Relaxed crystal structures

In2Se (P-3m1), relaxed in HSE06+D3:
{"group": "P-3m1", "cell": {"a": 4.046, "c": 5.449}, "sites": [["In", "2d", "1/3", "2/3", 0.3138], ["Se", "1a", 0, 0, 0]]}

Tl2Se (P-3m1), relaxed in HSE06+D3:
{"group": "P-3m1", "cell": {"a": 4.412, "c": 5.414}, "sites": [["Tl", "2d", "1/3", "2/3", 0.294], ["Se", "1a", 0, 0, 0]]}

SnTe2 (P-3m1), relaxed in HSE06+D3:
{"group": "P-3m1", "cell": {"a": 4.168, "c": 5.764}, "sites": [["Sn", "1a", 0, 0, 0], ["Te", "2d", "1/3", "2/3", 0.2997]]}
